Relaxed structures from a DFT study of these cases:
- a Ga dangling bond (backed by three N) with added OH near the interface of SiO2 on the polar faces of GaN
- a Ga dangling bond (backed by three N) near the interface of SiO2 on the polar faces of GaN

They can include metastable forms and reference structures, such as a clean host or a free molecule. Learned potentials proposed many of the starting structures, and made any amorphous part.

A periodic cell (Ga79H6N75O74Si33, charge +1, net moment 1 μB), relaxed in r2SCAN:
267
Lattice="11.4786 0 0 -0.4415 11.4701 0 0.483 -0.349 25.1699" pbc="T T T"
N 2.293 8.871 0.436
N 8.453 7.227 0.509
N 4.585 11.136 0.595
N 9.372 4.208 0.703
N 6.241 4.908 0.744
N 3.212 5.76 0.718
N 0.108 6.505 0.717
N 5.404 8.035 0.684
N 1.882 0.487 0.845
N 1.002 3.496 0.848
N 10.703 9.588 0.825
N 7.715 10.373 0.835
N 10.306 1.211 0.904
N 7.188 1.949 0.891
N 4.101 2.75 0.963
Ga 10.245 7.76 1.248
Ga 4.064 9.371 1.207
Ga 3.714 0.909 1.337
Ga 8.005 5.458 1.261
Ga 1.87 7.087 1.26
Ga 7.19 8.57 1.318
Ga 1.022 10.116 1.312
Ga 6.751 0.135 1.367
Ga 8.967 2.455 1.427
Ga 2.754 4.024 1.434
Ga 11.113 4.765 1.358
Ga 4.988 6.227 1.367
Ga 0.556 1.73 1.489
Ga 5.872 3.211 1.516
Ga 9.446 10.912 1.484
N 10.241 7.802 3.246
N 4.08 9.343 3.217
N 6.741 0.147 3.335
N 3.672 0.919 3.325
N 11.137 4.752 3.322
N 8.048 5.524 3.258
N 4.973 6.282 3.314
N 1.886 7.072 3.251
N 7.178 8.561 3.277
N 1.013 10.096 3.282
N 0.575 1.707 3.414
N 8.941 2.465 3.384
N 5.859 3.218 3.434
N 2.757 4.006 3.372
N 9.408 10.871 3.414
Ga 1.905 0.407 3.947
Ga 3.203 5.8 3.946
Ga 0.109 6.55 3.899
Ga 8.496 7.288 3.929
Ga 5.401 8.076 3.911
Ga 2.339 8.839 3.924
Ga 10.732 9.567 3.937
Ga 4.534 11.106 3.946
Ga 10.279 1.199 4.006
Ga 7.18 1.925 3.996
Ga 4.075 2.706 3.992
Ga 0.99 3.502 3.989
Ga 9.364 4.267 3.952
Ga 6.304 5.024 3.97
Ga 7.623 10.343 3.954
N 1.891 0.411 5.907
N 7.164 1.941 5.939
N 0.99 3.489 5.929
N 9.363 4.272 5.911
N 6.291 5.03 5.925
N 3.213 5.794 5.905
N 0.115 6.55 5.888
N 8.495 7.306 5.904
N 5.412 8.074 5.894
N 2.34 8.845 5.9
N 10.737 9.584 5.904
N 7.62 10.351 5.917
N 4.535 11.114 5.92
N 10.278 1.194 5.958
N 4.071 2.72 5.95
Ga 3.645 0.92 6.543
Ga 0.587 1.695 6.547
Ga 8.929 2.477 6.52
Ga 5.852 3.242 6.546
Ga 2.745 4.018 6.545
Ga 11.139 4.755 6.521
Ga 1.889 7.061 6.517
Ga 10.259 7.817 6.529
Ga 7.172 8.578 6.55
Ga 1.013 10.114 6.543
Ga 9.397 10.855 6.517
Ga 6.744 0.157 6.557
Ga 8.042 5.532 6.573
Ga 4.973 6.297 6.565
Ga 4.103 9.338 6.561
N 6.754 0.167 8.523
N 3.641 0.929 8.505
N 0.604 1.686 8.513
N 8.913 2.478 8.452
N 5.845 3.255 8.502
N 2.719 4.033 8.495
N 11.137 4.734 8.477
N 8.023 5.531 8.547
N 4.976 6.293 8.546
N 1.898 7.063 8.479
N 10.248 7.833 8.515
N 7.172 8.59 8.526
N 1.023 10.131 8.529
N 9.411 10.855 8.473
N 4.114 9.341 8.552
Ga 10.261 1.211 9.003
Ga 0.121 6.524 9.011
Ga 7.164 1.974 9.128
Ga 4.054 2.752 9.056
Ga 9.364 4.237 9.113
Ga 2.324 8.838 9.12
Ga 10.745 9.624 9.127
Ga 4.54 11.161 9.122
Ga 1.912 0.429 9.216
Ga 0.983 3.471 9.168
Ga 6.261 5.007 9.237
Ga 3.211 5.78 9.175
Ga 8.466 7.308 9.152
Ga 5.442 8.051 9.201
Ga 7.659 10.371 9.155
N 10.235 1.227 10.885
N 4.007 2.791 10.945
N 0.115 6.531 10.936
N 9.349 4.222 11.043
N 7.134 1.985 11.084
N 3.2 5.794 11.143
N 2.349 8.84 11.102
N 7.731 10.394 11.109
N 4.53 11.175 11.114
N 0.921 3.428 11.187
N 8.473 7.313 11.166
N 5.465 8.072 11.231
N 10.806 9.598 11.179
N 1.947 0.432 11.304
N 6.224 4.996 11.264
Ga 10.276 7.794 11.396
Ga 4.125 9.371 11.479
Ga 11.091 4.769 11.633
Ga 1.856 7.043 11.598
Ga 6.794 0.193 11.701
Ga 0.441 1.589 11.7
Ga 8.923 2.441 11.68
Ga 5.735 3.154 11.729
Ga 9.513 10.966 11.659
Ga 3.765 1.088 11.757
Ga 2.719 3.986 11.845
Ga 8.041 5.471 11.76
Ga 7.235 8.663 11.897
Ga 1.092 10.101 11.938
Ga 4.918 6.292 11.98
O 10.985 0.295 13.166
O 4.903 2.065 13.193
O 6.666 -0.084 13.45
O 9.038 2.022 13.445
O 11.014 5.407 13.365
O 1.344 7.059 13.418
O 8.354 5.271 13.511
H 0.569 6.398 13.579
H 1.17 7.992 13.709
O 7.35 8.976 13.685
O 1.454 9.623 13.693
O 4.791 6.37 13.797
Si 9.877 0.914 14.264
Si 9.714 5.358 14.343
Si 7.064 10.406 14.408
O 8.513 11.127 14.737
Si 4.944 2.47 14.795
O 6.099 3.625 14.884
O 3.526 10.719 14.917
O 3.269 8.139 14.963
Si 2.436 9.523 14.995
Si 3.956 6.677 15.15
O 3.458 2.997 15.179
O 9.745 6.722 15.245
O 9.901 4.098 15.302
O 2.782 5.536 15.318
O 10.684 1.591 15.488
O 0.926 3.566 15.747
O 6.083 10.307 15.711
O 5.356 1.258 15.768
Si 2.466 4.058 15.911
O 7.477 5.74 16.019
Si 4.71 11.133 15.979
Si 10.884 3.096 16.079
Si 6.837 4.236 16.206
O 1.558 9.576 16.324
Si 8.628 6.854 16.417
O 4.83 6.739 16.545
O 8.269 8.434 16.615
O 7.88 3.158 16.802
O 10.521 9.849 16.853
O 5.661 4.403 17.311
O 2.725 4.079 17.48
Si 0.505 9.59 17.532
Si 9.044 9.585 17.484
O 4.165 10.802 17.461
O 10.369 3.117 17.627
O 8.108 10.893 17.69
Si 5.316 5.891 17.868
O 9.192 6.388 17.862
Si 8.807 3.079 18.143
O 0.551 8.164 18.317
O 0.914 10.805 18.534
O 6.663 6.389 18.667
O 8.517 1.718 18.94
Si 2.782 4.834 18.895
O 4.108 5.778 18.93
Si 4.829 -0.215 19.009
Si 7.977 0.202 19.018
O 9.403 9.123 19.001
O 6.386 0.163 19.122
O 8.384 4.303 19.128
O 1.485 5.774 19.116
Si 8.191 5.915 19.058
O 3.981 1.142 19.277
Si 1.014 7.251 19.583
O 2.872 3.624 19.938
O 3.962 10.019 19.987
Si 1.168 -0.164 20.076
O 1.651 1.357 20.335
Si 3.12 2.077 20.296
O 2.291 7.968 20.262
Si 9.436 10.038 20.352
O 8.096 10.932 20.352
O 10.649 11.103 20.444
O 8.637 6.583 20.451
O 11.266 7.047 20.642
Si 2.837 9.33 20.943
O 1.605 10.373 21.053
Si 9.812 7.31 21.297
O 9.559 8.9 21.474
O 3.971 2.205 21.66
O 5.345 0.045 22.32
O 3.24 8.93 22.472
Si 4.838 1.486 22.799
O 9.677 6.729 22.831
O 5.738 8.967 23.397
O 4.912 4.469 23.514
O 11.073 4.581 23.546
O 1.106 7.664 23.512
O 6.054 2.244 23.569
O 9.763 2.235 23.625
O 8.363 4.428 23.635
O 2.322 5.059 23.559
O 1.118 1.207 23.729
O 6.978 6.571 23.651
O 7.787 -0.239 23.797
O 4.28 6.917 23.797
O 8.336 8.643 23.81
Si 2.278 8.714 23.779
Ga 5.601 10.707 23.762
O 9.915 10.663 23.819
O 3.7 1.048 23.944
Ga 0.754 5.91 23.92
Si 8.535 7.056 23.932
O 1.64 10.216 23.872
Si 9.789 3.776 24.045
Ga 6.603 4.014 23.958
Ga 10.853 0.905 24.094
Si 3.773 5.394 24.087
Si 5.738 7.568 24.079
Si 8.447 10.177 24.23
Si 2.31 0.296 24.252
H 7.642 1.572 25.034
H 1.495 3.099 24.993
H 11.131 9.358 24.978
H 4.66 2.431 25.117

A periodic cell (Ga79H6N75O74Si33), relaxed in r2SCAN:
267
Lattice="11.4786 0 0 -0.4415 11.4701 0 0.483 -0.349 25.1699" pbc="T T T"
N 2.286 8.874 0.445
N 8.446 7.231 0.5
N 4.579 11.134 0.604
N 9.362 4.21 0.702
N 6.231 4.908 0.748
N 3.206 5.76 0.723
N 0.101 6.507 0.719
N 5.395 8.033 0.692
N 10.695 9.59 0.826
N 7.706 10.371 0.831
N 1.874 0.487 0.851
N 10.297 1.214 0.906
N 7.177 1.95 0.896
N 0.993 3.497 0.851
N 4.092 2.751 0.967
Ga 4.058 9.371 1.225
Ga 3.706 0.91 1.348
Ga 7.995 5.462 1.265
Ga 1.863 7.087 1.271
Ga 10.236 7.762 1.252
Ga 7.182 8.57 1.325
Ga 1.012 10.117 1.325
Ga 6.745 0.135 1.381
Ga 8.957 2.458 1.432
Ga 2.746 4.024 1.443
Ga 11.103 4.766 1.364
Ga 4.98 6.227 1.381
Ga 0.547 1.731 1.497
Ga 5.862 3.214 1.529
Ga 9.435 10.913 1.489
N 10.23 7.805 3.243
N 4.073 9.343 3.228
N 6.732 0.147 3.342
N 3.664 0.921 3.331
N 11.126 4.753 3.322
N 8.034 5.528 3.256
N 4.964 6.285 3.323
N 1.878 7.074 3.253
N 7.167 8.563 3.28
N 1.005 10.097 3.285
N 0.565 1.707 3.416
N 8.928 2.467 3.383
N 5.848 3.224 3.443
N 2.749 4.01 3.375
N 9.394 10.872 3.412
Ga 0.099 6.554 3.905
Ga 8.486 7.292 3.938
Ga 5.394 8.076 3.937
Ga 2.33 8.84 3.938
Ga 10.721 9.57 3.945
Ga 1.897 0.408 3.959
Ga 10.266 1.2 4.011
Ga 7.168 1.927 4.007
Ga 4.065 2.71 4.008
Ga 0.982 3.504 3.995
Ga 9.349 4.271 3.958
Ga 6.294 5.03 3.992
Ga 3.194 5.803 3.96
Ga 7.612 10.342 3.971
Ga 4.525 11.107 3.963
N 1.884 0.412 5.909
N 7.146 1.942 5.942
N 0.984 3.492 5.925
N 9.34 4.278 5.906
N 6.278 5.039 5.944
N 3.203 5.8 5.911
N 0.105 6.554 5.878
N 8.483 7.311 5.901
N 5.404 8.074 5.918
N 2.332 8.848 5.903
N 10.728 9.59 5.898
N 7.607 10.348 5.927
N 4.524 11.116 5.931
N 10.262 1.195 5.952
N 4.06 2.728 5.96
Ga 0.573 1.696 6.544
Ga 8.913 2.481 6.524
Ga 11.122 4.757 6.512
Ga 1.877 7.065 6.531
Ga 10.248 7.823 6.536
Ga 9.387 10.855 6.53
Ga 6.733 0.158 6.575
Ga 3.636 0.927 6.56
Ga 5.842 3.248 6.567
Ga 2.734 4.03 6.565
Ga 8.032 5.548 6.6
Ga 4.953 6.299 6.604
Ga 7.169 8.573 6.586
Ga 4.091 9.34 6.585
Ga 1.002 10.114 6.561
N 8.89 2.478 8.445
N 11.114 4.726 8.442
N 6.74 0.168 8.535
N 3.636 0.944 8.514
N 0.585 1.682 8.491
N 5.837 3.266 8.518
N 2.709 4.056 8.509
N 1.88 7.073 8.476
N 10.244 7.84 8.488
N 1.014 10.133 8.531
N 9.398 10.853 8.473
N 8.014 5.558 8.566
N 4.943 6.296 8.588
N 7.178 8.579 8.56
N 4.102 9.343 8.569
Ga 10.244 1.212 8.997
Ga 0.093 6.52 9.007
Ga 7.15 1.977 9.147
Ga 4.041 2.773 9.076
Ga 0.96 3.472 9.146
Ga 9.347 4.241 9.107
Ga 2.305 8.834 9.149
Ga 4.526 11.164 9.143
Ga 1.896 0.436 9.213
Ga 3.16 5.81 9.241
Ga 8.514 7.323 9.235
Ga 5.438 8.056 9.231
Ga 10.732 9.609 9.159
Ga 7.65 10.372 9.172
Ga 6.257 5.021 9.264
N 10.207 1.241 10.874
N 0.079 6.467 10.874
N 3.991 2.829 10.961
N 9.32 4.212 11.018
N 7.11 1.983 11.103
N 0.914 3.41 11.11
N 2.331 8.841 11.127
N 10.795 9.626 11.145
N 7.716 10.4 11.123
N 4.515 11.179 11.132
N 3.109 5.845 11.233
N 8.553 7.332 11.238
N 1.939 0.461 11.264
N 6.22 5.013 11.285
N 5.461 8.079 11.255
Ga 4.104 9.368 11.505
Ga 11.084 4.738 11.605
Ga 9.514 10.973 11.634
Ga 6.779 0.189 11.728
Ga 3.745 1.106 11.745
Ga 0.425 1.605 11.667
Ga 8.905 2.455 11.687
Ga 5.721 3.167 11.746
Ga 1.688 7.089 11.722
Ga 10.411 7.787 11.684
Ga 2.654 4.001 11.815
Ga 8.063 5.489 11.785
Ga 7.264 8.649 11.906
Ga 1.072 10.134 11.912
Ga 4.888 6.298 11.983
O 0.326 7.665 13.044
O 11.007 0.344 13.141
O 4.874 2.049 13.208
H 2.627 3.84 13.329
O 11.123 5.079 13.372
O 6.68 -0.107 13.48
O 9.023 2.026 13.453
O 8.44 5.215 13.512
H 0.499 8.385 13.674
O 7.365 8.953 13.699
O 1.487 9.929 13.695
O 4.831 6.289 13.807
Si 9.894 0.926 14.246
Si 9.839 5.28 14.305
Si 7.11 10.387 14.415
O 3.095 8.012 14.659
O 8.568 11.103 14.701
Si 4.964 2.428 14.814
O 6.128 3.582 14.859
Si 2.449 9.492 14.91
O 3.667 10.555 14.935
Si 3.904 6.646 15.079
O 9.816 6.685 15.176
O 3.509 2.945 15.303
O 2.757 5.493 15.285
O 9.905 4.118 15.411
O 10.666 1.581 15.503
O 5.388 1.199 15.764
O 0.944 3.49 15.806
O 6.191 10.296 15.764
Si 2.47 4.026 15.927
O 7.481 5.78 15.962
Si 4.785 11.072 15.998
Si 10.886 3.073 16.117
Si 6.845 4.275 16.152
Si 8.693 6.842 16.332
O 1.652 9.458 16.301
O 4.741 6.836 16.496
O 8.374 8.437 16.556
O 7.852 3.199 16.816
O 10.62 9.841 16.846
O 5.629 4.491 17.211
Si 9.13 9.578 17.448
O 2.719 4.132 17.494
Si 0.603 9.54 17.509
O 4.209 10.761 17.476
O 10.359 3.076 17.668
O 8.22 10.909 17.672
Si 5.306 5.973 17.79
O 9.21 6.372 17.802
Si 8.787 3.101 18.145
O 0.601 8.129 18.324
O 1.046 10.754 18.505
O 6.67 6.448 18.583
O 8.472 1.74 18.94
Si 2.837 4.861 18.906
O 4.134 5.843 18.897
Si 4.891 -0.261 19.017
Si 8.04 0.193 18.994
Si 8.188 5.95 18.997
O 9.453 9.104 18.973
O 6.457 0.068 19.11
O 8.365 4.337 19.122
O 1.529 5.76 19.206
O 4.081 1.119 19.3
Si 1.035 7.242 19.616
O 3.009 3.634 19.922
Si 1.251 -0.159 20.02
O 4.017 9.982 20.005
O 1.704 1.382 20.231
Si 3.187 2.075 20.268
O 2.28 7.992 20.315
Si 9.506 10.033 20.312
O 8.184 10.949 20.331
O 8.627 6.632 20.391
O 10.733 11.084 20.37
O 11.264 7.029 20.644
Si 2.871 9.347 20.97
O 1.686 10.445 21.062
Si 9.803 7.314 21.271
O 9.604 8.913 21.455
O 3.962 2.185 21.677
O 5.35 0.035 22.329
O 3.251 8.949 22.505
Si 4.835 1.471 22.811
O 9.64 6.722 22.798
O 5.744 8.964 23.408
O 4.905 4.468 23.515
O 11.056 4.598 23.546
O 1.11 7.662 23.512
O 6.045 2.238 23.581
O 9.769 2.241 23.618
O 8.349 4.419 23.633
O 2.317 5.055 23.563
O 1.117 1.21 23.731
O 6.969 6.575 23.657
O 7.782 -0.235 23.797
O 4.273 6.915 23.801
Si 2.272 8.718 23.797
O 8.344 8.65 23.792
Ga 5.596 10.702 23.78
O 9.91 10.672 23.817
Ga 0.752 5.911 23.928
Si 8.526 7.063 23.922
O 1.615 10.213 23.88
O 3.7 1.027 23.954
Si 9.78 3.781 24.046
Ga 6.592 4.01 23.968
Ga 10.85 0.911 24.101
Si 3.767 5.392 24.095
Si 5.729 7.566 24.091
Si 8.443 10.181 24.227
Si 2.301 0.291 24.259
H 7.626 1.571 25.04
H 1.489 3.098 24.997
H 11.126 9.363 24.979
H 4.654 2.43 25.122

A periodic cell (Ga79H6N75O74Si33, charge +2), relaxed in r2SCAN:
267
Lattice="11.4786 0 0 -0.4415 11.4701 0 0.483 -0.349 25.1699" pbc="T T T"
N 2.281 8.872 0.442
N 8.443 7.231 0.51
N 4.574 11.137 0.596
N 9.361 4.21 0.711
N 3.201 5.761 0.726
N 0.098 6.506 0.724
N 5.394 8.035 0.689
N 6.229 4.91 0.752
N 10.692 9.588 0.829
N 7.704 10.371 0.834
N 1.87 0.486 0.853
N 10.296 1.213 0.912
N 7.176 1.951 0.896
N 0.991 3.498 0.857
N 4.088 2.753 0.972
Ga 10.234 7.761 1.245
Ga 4.054 9.373 1.203
Ga 3.703 0.91 1.332
Ga 7.994 5.462 1.258
Ga 1.859 7.088 1.261
Ga 7.18 8.571 1.315
Ga 1.01 10.116 1.314
Ga 6.74 0.135 1.36
Ga 8.956 2.457 1.425
Ga 2.743 4.026 1.44
Ga 11.102 4.767 1.359
Ga 4.976 6.23 1.368
Ga 0.546 1.732 1.492
Ga 5.86 3.213 1.519
Ga 9.434 10.912 1.481
N 4.068 9.344 3.221
N 6.73 0.147 3.335
N 3.661 0.921 3.331
N 11.127 4.753 3.332
N 8.037 5.527 3.263
N 4.96 6.284 3.322
N 1.875 7.073 3.261
N 10.23 7.804 3.251
N 7.167 8.562 3.28
N 1.001 10.096 3.288
N 0.565 1.71 3.424
N 8.929 2.467 3.389
N 5.846 3.22 3.443
N 2.745 4.009 3.385
N 9.396 10.871 3.416
Ga 1.895 0.406 3.943
Ga 9.352 4.269 3.949
Ga 3.191 5.802 3.948
Ga 0.097 6.554 3.896
Ga 8.486 7.292 3.926
Ga 5.39 8.079 3.907
Ga 2.328 8.841 3.922
Ga 10.72 9.567 3.936
Ga 7.611 10.343 3.949
Ga 4.525 11.106 3.94
Ga 10.266 1.198 3.998
Ga 7.168 1.924 3.989
Ga 4.063 2.707 3.991
Ga 0.978 3.505 3.993
Ga 6.293 5.027 3.965
N 1.88 0.409 5.911
N 7.152 1.939 5.938
N 0.979 3.493 5.947
N 9.351 4.274 5.917
N 6.28 5.032 5.929
N 3.2 5.795 5.923
N 0.102 6.554 5.896
N 8.485 7.31 5.91
N 5.401 8.077 5.9
N 2.329 8.846 5.907
N 10.726 9.584 5.91
N 7.608 10.352 5.919
N 4.525 11.112 5.923
N 10.266 1.192 5.957
N 4.058 2.722 5.966
Ga 3.636 0.913 6.534
Ga 0.572 1.689 6.531
Ga 8.917 2.476 6.508
Ga 5.847 3.243 6.531
Ga 2.735 4.021 6.545
Ga 11.123 4.765 6.515
Ga 1.872 7.067 6.513
Ga 10.247 7.82 6.531
Ga 7.161 8.58 6.548
Ga 1.002 10.112 6.543
Ga 9.384 10.854 6.51
Ga 6.732 0.156 6.553
Ga 8.03 5.539 6.566
Ga 4.966 6.303 6.556
Ga 4.091 9.338 6.561
N 8.901 2.477 8.444
N 6.741 0.165 8.527
N 3.634 0.92 8.506
N 0.588 1.68 8.507
N 5.842 3.255 8.498
N 2.712 4.036 8.54
N 11.12 4.747 8.491
N 8.007 5.539 8.546
N 1.879 7.07 8.487
N 10.238 7.833 8.529
N 7.161 8.592 8.533
N 1.013 10.132 8.537
N 9.398 10.854 8.473
N 4.968 6.302 8.553
N 4.099 9.337 8.562
Ga 10.243 1.206 8.993
Ga 4.07 2.728 9.014
Ga 0.109 6.538 9.037
Ga 7.158 1.969 9.121
Ga 0.938 3.46 9.107
Ga 9.337 4.237 9.093
Ga 3.204 5.824 9.139
Ga 2.311 8.84 9.135
Ga 10.732 9.628 9.126
Ga 4.533 11.15 9.126
Ga 1.901 0.429 9.213
Ga 6.251 5.006 9.225
Ga 8.455 7.313 9.158
Ga 5.435 8.061 9.207
Ga 7.648 10.372 9.153
N 10.225 1.236 10.876
N 4.016 2.767 10.937
N 9.329 4.218 11.02
N 0.108 6.543 10.977
N 7.124 1.982 11.082
N 2.337 8.817 11.119
N 7.72 10.396 11.113
N 4.524 11.164 11.128
N 0.914 3.422 11.222
N 6.212 4.984 11.25
N 3.191 5.805 11.176
N 8.459 7.316 11.183
N 5.451 8.07 11.247
N 10.791 9.61 11.176
N 1.943 0.441 11.282
Ga 2.698 4.001 11.391
Ga 10.259 7.814 11.416
Ga 4.103 9.363 11.513
Ga 11.051 4.77 11.607
Ga 6.789 0.19 11.707
Ga 0.423 1.553 11.721
Ga 8.912 2.442 11.676
Ga 5.75 3.149 11.744
Ga 8.028 5.47 11.748
Ga 1.83 7.057 11.691
Ga 9.5 10.974 11.654
Ga 3.754 1.057 11.77
Ga 7.225 8.674 11.915
Ga 1.079 10.101 11.937
Ga 4.956 6.293 11.983
O 11.014 0.336 13.149
O 4.859 2.086 13.186
O 9.072 2.061 13.442
O 10.935 5.309 13.356
O 6.692 0.007 13.468
O 8.285 5.219 13.5
H 0.435 6.227 13.513
O 1.26 6.888 13.484
O 7.292 9.024 13.697
O 1.499 9.796 13.656
O 4.859 6.264 13.804
H 1.844 6.555 14.205
Si 9.906 0.947 14.258
Si 9.636 5.322 14.342
Si 7.069 10.469 14.42
O 8.55 11.147 14.705
Si 4.901 2.493 14.793
O 3.312 8.111 14.752
O 6.089 3.608 14.893
Si 2.437 9.491 14.919
O 3.56 10.665 14.94
O 3.411 3.107 15.071
Si 4.035 6.703 15.125
O 9.705 6.71 15.197
O 9.841 4.093 15.332
O 2.749 5.629 15.262
O 10.725 1.621 15.475
O 0.894 3.664 15.742
O 6.118 10.404 15.741
O 5.228 1.285 15.793
Si 2.44 4.129 15.886
O 7.468 5.734 16.012
Si 4.693 11.142 16.009
Si 10.868 3.123 16.091
Si 6.829 4.23 16.214
O 1.607 9.404 16.283
Si 8.624 6.853 16.405
O 4.835 6.777 16.541
O 8.286 8.435 16.602
O 7.857 3.149 16.826
O 10.574 9.797 16.84
O 5.642 4.429 17.299
O 2.769 4.162 17.429
Si 0.564 9.518 17.502
Si 9.092 9.566 17.475
O 4.169 10.778 17.485
O 10.363 3.12 17.636
O 8.197 10.903 17.681
O 9.205 6.373 17.838
Si 5.334 5.918 17.873
Si 8.801 3.078 18.16
O 0.573 8.118 18.331
O 1.004 10.75 18.474
O 6.687 6.41 18.652
Si 2.82 4.844 18.89
O 4.126 5.815 18.931
Si 4.879 -0.261 19.032
Si 8.03 0.183 19.013
O 8.522 1.716 18.954
O 9.42 9.081 18.99
O 6.443 0.093 19.098
O 8.382 4.31 19.134
O 1.507 5.744 19.144
Si 8.213 5.923 19.053
O 4.064 1.111 19.314
Si 1.036 7.223 19.608
O 2.947 3.594 19.869
Si 1.224 -0.19 20.006
O 4.016 9.971 20.004
O 1.686 1.343 20.248
Si 3.157 2.054 20.278
O 2.311 7.945 20.282
Si 9.485 10.014 20.329
O 8.153 10.919 20.348
O 8.659 6.595 20.44
O 10.704 11.073 20.356
O 11.29 7.009 20.664
Si 2.865 9.312 20.95
O 1.649 10.377 21.022
Si 9.836 7.302 21.304
O 9.618 8.898 21.47
O 3.938 2.208 21.681
O 5.334 0.052 22.315
O 3.238 8.931 22.49
Si 4.823 1.488 22.807
O 9.672 6.723 22.835
O 5.735 8.968 23.402
O 4.902 4.469 23.52
O 1.094 7.664 23.519
O 6.04 2.243 23.579
O 9.747 2.234 23.637
O 8.353 4.431 23.645
O 11.066 4.577 23.556
O 2.312 5.059 23.565
O 1.111 1.215 23.738
O 6.97 6.573 23.655
O 7.777 -0.235 23.802
O 4.272 6.917 23.805
O 8.336 8.646 23.798
Si 2.264 8.716 23.785
Ga 5.591 10.709 23.754
O 9.908 10.668 23.824
Ga 0.744 5.91 23.922
Si 8.527 7.059 23.93
O 1.621 10.217 23.874
O 3.695 1.038 23.958
Ga 6.593 4.014 23.96
Ga 10.845 0.909 24.097
Si 9.778 3.777 24.05
Si 3.763 5.394 24.092
Si 5.729 7.568 24.081
Si 8.438 10.178 24.226
Si 2.299 0.296 24.256
H 7.629 1.577 25.038
H 1.485 3.101 25.002
H 11.122 9.359 24.981
H 4.648 2.437 25.125
